Relaxed structures from a DFT study of a vacancy of Si next to interstitial O in SiC (P63mc)

They can include metastable forms and reference structures, such as a clean host or a free molecule. Learned potentials proposed many of the starting structures, and made any amorphous part.

A periodic cell (C200OSi199, charge -1, net moment 1 μB), relaxed in HSE06:
400
Lattice="15.3642 0 0 -7.6821 13.3058 0 0 0 20.1129" pbc="T T T"
Si 0.015 0.005 0.003
Si 6.131 0.005 0.003
Si 9.213 0.003 0
Si 12.297 0.003 0
Si -1.518 2.66 0.001
Si 7.663 2.66 0.001
Si 10.755 2.658 0.003
Si -3.069 5.315 0.002
Si 9.215 5.315 0.002
Si -1.536 7.98 0.001
Si 1.535 7.992 0
Si 4.611 7.992 0
Si 7.682 7.98 0.001
Si 10.755 7.976 0.001
Si -6.141 10.639 0.002
Si -3.078 10.639 0.002
Si -0.006 10.65 0.002
Si 6.152 10.65 0.002
Si 3.073 10.651 0.001
C 1.711 2.727 1.814
C 4.435 2.727 1.814
C -4.609 13.017 1.805
C 0.028 0.001 1.887
C 6.117 0.001 1.887
C 9.209 0.004 1.885
C 12.301 0.004 1.885
O 3.073 2.083 1.891
C -1.462 2.655 1.887
C 7.607 2.655 1.887
C 10.755 2.655 1.888
C -3.064 5.307 1.888
C 0.018 5.313 1.884
C 6.127 5.313 1.884
C 9.209 5.307 1.888
C 3.073 5.375 1.88
C -1.528 7.966 1.886
C 1.534 8 1.886
C 4.612 8 1.886
C 7.674 7.966 1.886
C 10.755 7.964 1.886
C -3.06 10.604 1.887
C 9.206 10.604 1.887
C -0.006 10.652 1.887
C 3.073 10.655 1.886
C 6.152 10.652 1.887
Si 0.131 1.768 2.528
Si 6.014 1.768 2.528
Si 9.187 1.776 2.514
Si 12.323 1.776 2.514
Si -1.513 4.427 2.516
Si 7.659 4.427 2.516
Si 10.755 4.429 2.515
Si 1.577 4.462 2.53
Si 4.568 4.462 2.53
Si -3.068 7.083 2.515
Si 0.009 7.09 2.517
Si 3.073 7.126 2.518
Si 6.137 7.09 2.517
Si 9.214 7.083 2.515
Si -4.609 9.741 2.516
Si -1.531 9.739 2.517
Si 7.676 9.739 2.517
Si 1.532 9.771 2.516
Si 4.613 9.771 2.516
Si -6.148 12.383 2.534
Si -3.07 12.383 2.534
Si -0.017 12.431 2.518
Si 3.073 12.43 2.515
Si 6.162 12.431 2.518
C 0.024 1.777 4.41
C 6.122 1.777 4.41
C 9.21 1.778 4.405
C 12.3 1.778 4.405
C -1.529 4.434 4.407
C 1.544 4.44 4.415
C 4.602 4.44 4.415
C 7.675 4.434 4.407
C 10.755 4.434 4.406
C -3.071 7.091 4.407
C 0.003 7.095 4.408
C 3.073 7.106 4.41
C 6.142 7.095 4.408
C 9.217 7.091 4.407
C -4.609 9.748 4.409
C -1.535 9.751 4.409
C 1.535 9.764 4.407
C 4.61 9.764 4.407
C 7.681 9.751 4.409
C -6.145 12.405 4.416
C -3.074 12.405 4.416
C -0.006 12.423 4.408
C 3.073 12.426 4.406
C 6.152 12.423 4.408
C 3.073 1.766 4.562
Si 0.017 0.003 5.028
Si 3.073 0.039 5.017
Si 6.129 0.003 5.028
Si 9.213 0.003 5.025
Si 12.297 0.003 5.025
Si 1.588 2.64 5.032
Si 4.558 2.64 5.032
Si -1.516 2.657 5.022
Si 7.661 2.657 5.022
Si 10.755 2.659 5.021
Si -3.068 5.317 5.026
Si 0.011 5.317 5.031
Si 3.073 5.324 5.035
Si 6.135 5.317 5.031
Si 9.214 5.317 5.026
Si -1.534 7.98 5.028
Si 1.536 7.988 5.028
Si 4.609 7.988 5.028
Si 7.68 7.98 5.028
Si 10.755 7.978 5.027
Si -6.143 10.643 5.031
Si -3.075 10.643 5.031
Si -0.004 10.648 5.027
Si 6.15 10.648 5.027
Si 3.073 10.65 5.026
C 0.003 0.001 6.917
C 6.142 0.001 6.917
C 9.217 0.001 6.913
C 12.293 0.001 6.913
C -1.534 2.661 6.913
C 1.522 2.674 6.941
C 4.623 2.674 6.941
C 7.679 2.661 6.913
C 10.755 2.659 6.91
C -3.072 5.32 6.914
C -0.001 5.324 6.919
C 3.073 5.327 6.922
C 6.147 5.324 6.919
C 9.218 5.32 6.914
C -1.537 7.981 6.915
C 1.536 7.986 6.916
C 4.61 7.986 6.916
C 7.682 7.981 6.915
C 10.755 7.978 6.915
C -3.073 10.637 6.92
C -0.002 10.646 6.915
C 3.073 10.647 6.914
C 6.147 10.646 6.915
C 9.219 10.637 6.92
C -4.609 13.281 6.934
Si 1.547 0.891 7.539
Si 4.599 0.891 7.539
Si 7.676 0.888 7.54
Si 10.755 0.887 7.539
Si 13.834 0.888 7.54
Si 3.073 3.544 7.545
Si 9.216 3.544 7.538
Si 12.294 3.544 7.538
Si -1.535 6.208 7.542
Si 1.536 6.209 7.544
Si 4.609 6.209 7.544
Si 7.681 6.208 7.542
Si 10.755 6.205 7.54
Si -3.073 8.868 7.543
Si -0.002 8.872 7.541
Si 3.073 8.872 7.541
Si 6.147 8.872 7.541
Si 9.219 8.868 7.543
Si -1.541 11.533 7.541
Si 1.534 11.534 7.54
Si 4.611 11.534 7.54
Si 7.687 11.533 7.541
Si 0.001 3.549 7.552
Si 6.145 3.549 7.552
Si -4.609 11.529 7.551
C 1.536 0.887 9.439
C 4.609 0.887 9.439
C 7.681 0.888 9.435
C 10.755 0.887 9.433
C 13.828 0.888 9.435
C 9.219 3.547 9.433
C 12.29 3.547 9.433
C -0.006 3.552 9.446
C 3.073 3.552 9.442
C 6.152 3.552 9.446
C -1.538 6.21 9.436
C 1.535 6.211 9.437
C 4.611 6.211 9.437
C 7.683 6.21 9.436
C 10.755 6.207 9.434
C -3.073 8.867 9.437
C -0.001 8.871 9.435
C 3.073 8.872 9.434
C 6.147 8.871 9.435
C 9.219 8.867 9.437
C -4.609 11.523 9.445
C -1.538 11.531 9.436
C 1.536 11.532 9.434
C 4.61 11.532 9.434
C 7.684 11.531 9.436
Si 0.003 0.001 10.053
Si 6.143 0.001 10.053
Si 9.217 0.001 10.053
Si 12.293 0.001 10.053
Si -1.537 2.662 10.057
Si 1.535 2.662 10.053
Si 4.61 2.662 10.053
Si 7.683 2.662 10.057
Si 10.755 2.661 10.053
Si -3.073 5.321 10.054
Si -0.002 5.323 10.058
Si 3.073 5.323 10.055
Si 6.147 5.323 10.058
Si 9.219 5.321 10.054
Si -4.609 7.981 10.055
Si -1.537 7.983 10.055
Si 1.536 7.985 10.054
Si 4.61 7.985 10.054
Si 7.683 7.983 10.055
Si -6.145 10.642 10.057
Si -3.074 10.642 10.057
Si -0.002 10.646 10.054
Si 3.073 10.646 10.054
Si 6.147 10.646 10.054
Si -4.609 13.304 10.053
C -0.001 -0.001 11.942
C 6.146 -0.001 11.942
C 9.219 0 11.941
C 12.291 0 11.941
C 1.536 2.662 11.942
C 4.61 2.662 11.942
C 7.684 2.661 11.944
C 10.755 2.661 11.941
C 13.826 2.661 11.944
C -3.073 5.322 11.942
C -0.001 5.325 11.944
C 3.073 5.326 11.942
C 6.146 5.325 11.944
C 9.219 5.322 11.942
C -4.609 7.982 11.943
C -1.536 7.983 11.942
C 1.536 7.986 11.941
C 4.61 7.986 11.941
C 7.682 7.983 11.942
C -3.072 10.643 11.944
C 0 10.645 11.941
C 3.073 10.646 11.941
C 6.145 10.645 11.941
C 9.217 10.643 11.944
C -4.609 13.304 11.942
Si 0 1.774 12.568
Si 3.073 1.774 12.566
Si 6.146 1.774 12.568
Si 9.219 1.774 12.57
Si 12.291 1.774 12.57
Si -1.536 4.435 12.57
Si 1.536 4.436 12.567
Si 4.609 4.436 12.567
Si 7.682 4.435 12.57
Si 10.755 4.435 12.57
Si -3.073 7.096 12.57
Si 0 7.098 12.57
Si 3.073 7.1 12.567
Si 6.145 7.098 12.57
Si 9.218 7.096 12.57
Si -4.609 9.757 12.57
Si -1.536 9.757 12.57
Si 1.536 9.76 12.569
Si 4.609 9.76 12.569
Si 7.681 9.757 12.57
Si -6.146 12.418 12.569
Si -3.073 12.418 12.569
Si 0 12.42 12.57
Si 3.073 12.42 12.57
Si 6.146 12.42 12.57
C -0.001 1.774 14.459
C 3.073 1.773 14.457
C 6.147 1.774 14.459
C 9.22 1.774 14.462
C 12.29 1.774 14.462
C -1.536 4.436 14.462
C 1.537 4.437 14.458
C 4.609 4.437 14.458
C 7.682 4.436 14.462
C 10.755 4.435 14.463
C -3.072 7.095 14.463
C 0.001 7.099 14.461
C 3.073 7.103 14.458
C 6.145 7.099 14.461
C 9.218 7.095 14.463
C -4.609 9.756 14.462
C -1.535 9.757 14.461
C 1.537 9.761 14.462
C 4.609 9.761 14.462
C 7.68 9.757 14.461
C -6.146 12.418 14.46
C -3.072 12.418 14.46
C 0 12.42 14.462
C 3.073 12.42 14.463
C 6.145 12.42 14.462
Si 0.001 0 15.082
Si 3.073 -0.001 15.08
Si 6.145 0 15.082
Si 9.218 0.001 15.085
Si 12.292 0.001 15.085
Si -1.537 2.66 15.081
Si 1.536 2.661 15.076
Si 4.61 2.661 15.076
Si 7.682 2.66 15.081
Si 10.755 2.661 15.086
Si -3.072 5.321 15.085
Si 0.001 5.325 15.079
Si 3.073 5.329 15.074
Si 6.145 5.325 15.079
Si 9.218 5.321 15.085
Si -4.609 7.982 15.084
Si -1.536 7.984 15.084
Si 1.537 7.987 15.082
Si 4.609 7.987 15.082
Si 7.681 7.984 15.084
Si -3.072 10.643 15.081
Si 0 10.646 15.084
Si 3.073 10.647 15.084
Si 6.146 10.646 15.084
Si 9.217 10.643 15.081
C 0.002 0 16.967
C 6.144 0 16.967
C 9.217 0.001 16.971
C 12.292 0.001 16.971
C -1.537 2.66 16.965
C 1.536 2.663 16.957
C 4.61 2.663 16.957
C 7.682 2.66 16.965
C 10.755 2.661 16.973
C -3.072 5.32 16.972
C 0.001 5.326 16.963
C 3.073 5.335 16.954
C 6.145 5.326 16.963
C 9.218 5.32 16.972
C -1.536 7.983 16.97
C 1.536 7.989 16.968
C 4.61 7.989 16.968
C 7.681 7.983 16.97
C 10.755 7.98 16.97
C -3.071 10.641 16.964
C -0.001 10.647 16.97
C 3.073 10.648 16.97
C 6.147 10.647 16.97
C 9.216 10.641 16.964
C -4.609 13.303 16.963
Si 1.54 0.888 17.594
Si 4.606 0.888 17.594
Si 7.678 0.887 17.6
Si 10.755 0.887 17.602
Si 13.832 0.887 17.6
Si 9.216 3.545 17.603
Si 12.294 3.545 17.603
Si -0.001 3.552 17.586
Si 3.073 3.562 17.569
Si 6.147 3.552 17.586
Si -1.535 6.209 17.599
Si 1.536 6.215 17.594
Si 4.61 6.215 17.594
Si 7.681 6.209 17.599
Si 10.755 6.206 17.602
Si -3.073 8.868 17.6
Si -0.002 8.873 17.6
Si 3.073 8.875 17.599
Si 6.147 8.873 17.6
Si 9.219 8.868 17.6
Si -4.609 11.524 17.591
Si -1.54 11.533 17.6
Si 1.535 11.534 17.601
Si 4.611 11.534 17.601
Si 7.686 11.533 17.6
C 3.073 3.581 19.439
C 1.543 0.897 19.484
C 4.603 0.897 19.484
C 7.674 0.886 19.491
C 10.755 0.885 19.492
C 13.835 0.886 19.491
C 9.213 3.541 19.496
C 12.297 3.541 19.496
C -0.001 3.557 19.47
C 6.147 3.557 19.47
C -1.534 6.207 19.491
C 1.535 6.221 19.485
C 4.611 6.221 19.485
C 7.68 6.207 19.491
C 10.755 6.2 19.493
C -3.073 8.863 19.49
C -0.003 8.875 19.491
C 3.073 8.877 19.491
C 6.149 8.875 19.491
C 9.218 8.863 19.49
C -4.609 11.518 19.468
C -1.543 11.534 19.491
C 1.534 11.534 19.492
C 4.612 11.534 19.492
C 7.688 11.534 19.491
Si 1.553 2.687 20.059
Si 4.593 2.687 20.059
Si 0.006 5.322 20.11
Si 3.073 5.339 20.104
Si 6.139 5.322 20.11
Si -4.609 13.304 20.109

A periodic cell (C200OSi199, charge -1, net moment 1 μB), relaxed in DD-r2SCAN (15.1% exact exchange):
400
Lattice="15.3472 0 0 -7.6736 13.2911 0 0 0 20.0951" pbc="T T T"
Si 0.014 0.005 0.003
Si 6.124 0.005 0.003
Si 9.202 0.003 0.001
Si 12.283 0.003 0.001
Si -1.517 2.657 0.001
Si 7.655 2.657 0.001
Si 10.742 2.655 0.004
Si -3.066 5.31 0.003
Si 9.204 5.31 0.003
Si -1.535 7.971 0.001
Si 1.532 7.983 0.001
Si 4.605 7.983 0.001
Si 7.673 7.971 0.001
Si 10.743 7.967 0.001
Si -6.135 10.627 0.003
Si -3.075 10.627 0.003
Si -0.006 10.638 0.003
Si 3.069 10.639 0.002
Si 6.144 10.638 0.003
C 1.695 2.727 1.811
C 4.443 2.727 1.811
C -4.605 13.001 1.802
C 0.027 0 1.885
C 6.111 0 1.885
C 9.199 0.004 1.883
C 12.286 0.004 1.883
O 3.069 2.078 1.884
C -1.463 2.652 1.885
C 7.601 2.652 1.885
C 10.742 2.653 1.886
C -3.061 5.302 1.886
C 0.017 5.308 1.882
C 6.121 5.308 1.882
C 9.199 5.302 1.886
C 3.069 5.367 1.878
C -1.528 7.958 1.884
C 1.532 7.991 1.884
C 4.606 7.991 1.884
C 7.665 7.958 1.884
C 10.742 7.955 1.885
C -3.058 10.593 1.886
C -0.006 10.64 1.886
C 3.069 10.643 1.885
C 6.144 10.64 1.886
C 9.195 10.593 1.886
Si 0.126 1.764 2.527
Si 6.012 1.764 2.527
Si 9.177 1.774 2.513
Si 12.308 1.774 2.513
Si -1.513 4.422 2.514
Si 7.65 4.422 2.514
Si 10.742 4.424 2.513
Si 1.574 4.458 2.528
Si 4.564 4.458 2.528
Si -3.066 7.076 2.513
Si 0.008 7.083 2.515
Si 3.069 7.117 2.516
Si 6.13 7.083 2.515
Si 9.203 7.076 2.513
Si -4.605 9.73 2.514
Si -1.53 9.729 2.515
Si 7.668 9.729 2.515
Si 1.53 9.76 2.514
Si 4.607 9.76 2.514
Si -6.142 12.37 2.532
Si -3.067 12.37 2.532
Si -0.016 12.416 2.516
Si 3.069 12.416 2.513
Si 6.154 12.416 2.516
C 0.022 1.774 4.407
C 6.115 1.774 4.407
C 9.199 1.776 4.401
C 12.286 1.776 4.401
C -1.528 4.429 4.403
C 1.542 4.435 4.411
C 4.596 4.435 4.411
C 7.666 4.429 4.403
C 10.742 4.429 4.402
C -3.068 7.083 4.403
C 0.002 7.087 4.404
C 3.069 7.098 4.406
C 6.135 7.087 4.404
C 9.206 7.083 4.403
C -4.605 9.738 4.405
C -1.534 9.741 4.406
C 7.672 9.741 4.406
C 1.533 9.753 4.404
C 4.605 9.753 4.404
C -6.139 12.392 4.412
C -3.071 12.392 4.412
C -0.006 12.409 4.405
C 3.069 12.412 4.403
C 6.144 12.409 4.405
C 3.069 1.765 4.559
Si 0.016 0.003 5.024
Si 3.069 0.041 5.012
Si 6.122 0.003 5.024
Si 9.202 0.003 5.022
Si 12.283 0.003 5.022
Si 1.587 2.636 5.027
Si 4.551 2.636 5.027
Si -1.515 2.655 5.018
Si 7.652 2.655 5.018
Si 10.742 2.656 5.018
Si -3.065 5.311 5.022
Si 0.01 5.311 5.027
Si 3.069 5.318 5.031
Si 6.127 5.311 5.027
Si 9.203 5.311 5.022
Si -1.533 7.971 5.024
Si 1.534 7.979 5.024
Si 4.604 7.979 5.024
Si 7.671 7.971 5.024
Si 10.742 7.97 5.024
Si -6.137 10.632 5.027
Si -3.073 10.632 5.027
Si -0.005 10.636 5.023
Si 3.069 10.639 5.023
Si 6.143 10.636 5.023
C 0.003 0.001 6.911
C 6.135 0.001 6.911
C 9.206 0.002 6.907
C 12.279 0.002 6.907
C -1.533 2.658 6.907
C 1.52 2.671 6.935
C 4.618 2.671 6.935
C 7.67 2.658 6.907
C 10.742 2.657 6.904
C -3.069 5.314 6.908
C -0.001 5.318 6.913
C 3.069 5.321 6.916
C 6.139 5.318 6.913
C 9.207 5.314 6.908
C -1.535 7.972 6.909
C 1.533 7.977 6.91
C 4.604 7.977 6.91
C 7.673 7.972 6.909
C 10.742 7.97 6.909
C -3.071 10.626 6.914
C -0.002 10.634 6.909
C 3.069 10.636 6.908
C 6.14 10.634 6.909
C 9.208 10.626 6.914
C -4.605 13.267 6.928
Si 1.545 0.89 7.534
Si 4.593 0.89 7.534
Si 7.667 0.887 7.534
Si 10.742 0.886 7.533
Si 13.818 0.887 7.534
Si 0.001 3.545 7.545
Si 3.069 3.54 7.539
Si 6.137 3.545 7.545
Si 9.205 3.541 7.532
Si 12.28 3.541 7.532
Si -1.534 6.201 7.536
Si 1.534 6.202 7.537
Si 4.604 6.202 7.537
Si 7.672 6.201 7.536
Si 10.742 6.199 7.534
Si -3.07 8.859 7.536
Si -0.002 8.862 7.535
Si 3.069 8.863 7.535
Si 6.14 8.862 7.535
Si 9.208 8.859 7.536
Si -4.605 11.517 7.544
Si -1.54 11.521 7.535
Si 1.532 11.521 7.534
Si 4.605 11.521 7.534
Si 7.678 11.521 7.535
C 1.534 0.886 9.432
C 4.604 0.886 9.432
C 7.672 0.887 9.427
C 10.742 0.886 9.425
C 13.813 0.887 9.427
C -0.007 3.548 9.438
C 3.069 3.548 9.435
C 6.144 3.548 9.438
C 9.209 3.543 9.425
C 12.276 3.543 9.425
C -1.537 6.203 9.428
C 1.533 6.204 9.429
C 4.605 6.204 9.429
C 7.674 6.203 9.428
C 10.742 6.201 9.426
C -3.07 8.858 9.428
C -0.002 8.862 9.427
C 3.069 8.862 9.426
C 6.139 8.862 9.427
C 9.208 8.858 9.428
C -4.605 11.511 9.437
C -1.537 11.519 9.428
C 1.534 11.52 9.426
C 4.604 11.52 9.426
C 7.675 11.519 9.428
Si 0.002 0.001 10.045
Si 6.136 0.001 10.045
Si 9.207 0.001 10.045
Si 12.278 0.001 10.045
Si -1.536 2.659 10.048
Si 1.533 2.659 10.045
Si 4.604 2.659 10.045
Si 7.674 2.659 10.048
Si 10.742 2.658 10.044
Si -3.07 5.315 10.045
Si -0.002 5.317 10.049
Si 3.069 5.317 10.047
Si 6.14 5.317 10.049
Si 9.208 5.315 10.045
Si -1.536 7.974 10.046
Si 1.533 7.976 10.046
Si 4.604 7.976 10.046
Si 7.674 7.974 10.046
Si 10.742 7.973 10.046
Si -6.138 10.631 10.049
Si -3.071 10.631 10.049
Si -0.002 10.634 10.045
Si 3.069 10.635 10.045
Si 6.14 10.634 10.045
Si -4.605 13.289 10.045
C -0.001 0 11.931
C 3.069 -0.001 11.932
C 6.139 0 11.931
C 9.208 0.001 11.931
C 12.277 0.001 11.931
C 1.533 2.659 11.932
C 4.604 2.659 11.932
C 7.675 2.658 11.933
C 10.742 2.658 11.931
C 13.81 2.658 11.933
C -3.07 5.316 11.931
C -0.001 5.319 11.934
C 3.069 5.32 11.932
C 6.139 5.319 11.934
C 9.208 5.316 11.931
C -4.605 7.973 11.932
C -1.535 7.975 11.932
C 1.534 7.977 11.93
C 4.604 7.977 11.93
C 7.673 7.975 11.932
C -3.069 10.631 11.934
C 0 10.634 11.931
C 3.069 10.635 11.931
C 6.138 10.634 11.931
C 9.207 10.631 11.934
Si -0.001 1.772 12.558
Si 3.069 1.772 12.556
Si 6.138 1.772 12.557
Si 9.208 1.772 12.56
Si 12.277 1.772 12.56
Si -1.535 4.431 12.559
Si 1.534 4.431 12.557
Si 4.604 4.431 12.557
Si 7.673 4.431 12.559
Si 10.742 4.43 12.559
Si -3.07 7.088 12.56
Si 0 7.09 12.559
Si 3.069 7.092 12.557
Si 6.138 7.09 12.559
Si 9.207 7.088 12.56
Si -4.605 9.746 12.56
Si -1.534 9.747 12.56
Si 1.534 9.749 12.559
Si 4.604 9.749 12.559
Si 7.672 9.747 12.56
Si -6.139 12.405 12.558
Si -3.07 12.405 12.558
Si -0.001 12.406 12.559
Si 3.069 12.406 12.559
Si 6.139 12.406 12.559
C -0.002 1.772 14.447
C 3.069 1.772 14.445
C 6.139 1.772 14.447
C 9.209 1.772 14.45
C 12.276 1.772 14.45
C -1.535 4.431 14.449
C 1.534 4.433 14.446
C 4.603 4.433 14.446
C 7.673 4.431 14.449
C 0 7.091 14.448
C 3.069 7.095 14.445
C 6.137 7.091 14.448
C -4.605 9.745 14.449
C -1.534 9.746 14.449
C 7.671 9.746 14.449
C 1.534 9.75 14.449
C 4.603 9.75 14.449
C -6.14 12.404 14.448
C -3.069 12.404 14.448
C 0 12.406 14.45
C 6.138 12.406 14.45
C 10.742 4.43 14.451
C -3.069 7.088 14.45
C 9.207 7.088 14.45
C 3.069 12.407 14.45
Si 0 0 15.07
Si 3.069 0 15.068
Si 6.138 0 15.07
Si 9.207 0.001 15.072
Si 12.278 0.001 15.072
Si -1.536 2.658 15.068
Si 1.534 2.658 15.063
Si 4.604 2.658 15.063
Si 7.674 2.658 15.068
Si 10.743 2.658 15.073
Si -3.07 5.316 15.072
Si 0 5.319 15.067
Si 3.069 5.323 15.061
Si 6.138 5.319 15.067
Si 9.207 5.316 15.072
Si -4.605 7.974 15.072
Si -1.535 7.975 15.071
Si 1.534 7.979 15.069
Si 4.603 7.979 15.069
Si 7.672 7.975 15.071
Si -3.069 10.632 15.069
Si -0.001 10.635 15.071
Si 3.069 10.636 15.071
Si 6.139 10.635 15.071
Si 9.207 10.632 15.069
C 1.534 2.66 16.942
C 4.604 2.66 16.942
C 0 5.321 16.948
C 3.069 5.329 16.939
C 6.138 5.321 16.948
C -3.068 10.629 16.949
C 9.206 10.629 16.949
C -4.605 13.288 16.949
C 0.001 0.001 16.953
C 6.136 0.001 16.952
C 9.207 0.002 16.956
C 12.278 0.002 16.956
C -1.536 2.657 16.95
C 7.673 2.657 16.95
C 10.743 2.658 16.958
C -3.069 5.314 16.957
C 9.207 5.314 16.957
C -1.535 7.974 16.955
C 1.534 7.98 16.953
C 4.604 7.98 16.953
C 7.672 7.974 16.955
C 10.743 7.971 16.955
C -0.002 10.635 16.955
C 3.069 10.637 16.955
C 6.14 10.635 16.955
Si 1.538 0.887 17.579
Si 4.6 0.887 17.579
Si 7.669 0.886 17.585
Si 10.743 0.886 17.586
Si 13.816 0.886 17.585
Si -0.002 3.548 17.571
Si 6.14 3.548 17.571
Si 9.206 3.542 17.587
Si 12.279 3.542 17.588
Si 3.069 3.558 17.555
Si -1.534 6.202 17.584
Si 1.534 6.208 17.579
Si 4.604 6.208 17.579
Si 7.672 6.202 17.584
Si 10.743 6.199 17.586
Si -3.07 8.859 17.584
Si -0.002 8.864 17.585
Si 3.069 8.865 17.584
Si 6.14 8.864 17.585
Si 9.208 8.859 17.584
Si -4.605 11.511 17.576
Si -1.539 11.52 17.585
Si 1.533 11.521 17.585
Si 4.605 11.521 17.585
Si 7.677 11.52 17.585
C 3.069 3.576 19.423
C 1.54 0.896 19.467
C 4.597 0.896 19.467
C 7.666 0.885 19.474
C 10.743 0.884 19.475
C 13.82 0.885 19.474
C 9.202 3.537 19.479
C 12.283 3.537 19.479
C -0.002 3.553 19.453
C 6.14 3.553 19.453
C -1.533 6.2 19.474
C 1.533 6.214 19.468
C 4.605 6.214 19.468
C 7.671 6.2 19.474
C 10.742 6.194 19.476
C -3.07 8.853 19.473
C -0.003 8.865 19.474
C 3.069 8.867 19.474
C 6.141 8.865 19.474
C 9.208 8.853 19.473
C -4.605 11.505 19.451
C -1.541 11.521 19.474
C 1.532 11.522 19.474
C 4.606 11.522 19.474
C 7.679 11.521 19.474
Si 1.551 2.684 20.042
Si 4.587 2.684 20.042
Si 0.005 5.316 20.093
Si 3.069 5.333 20.087
Si 6.132 5.316 20.092
Si -4.605 13.29 20.092
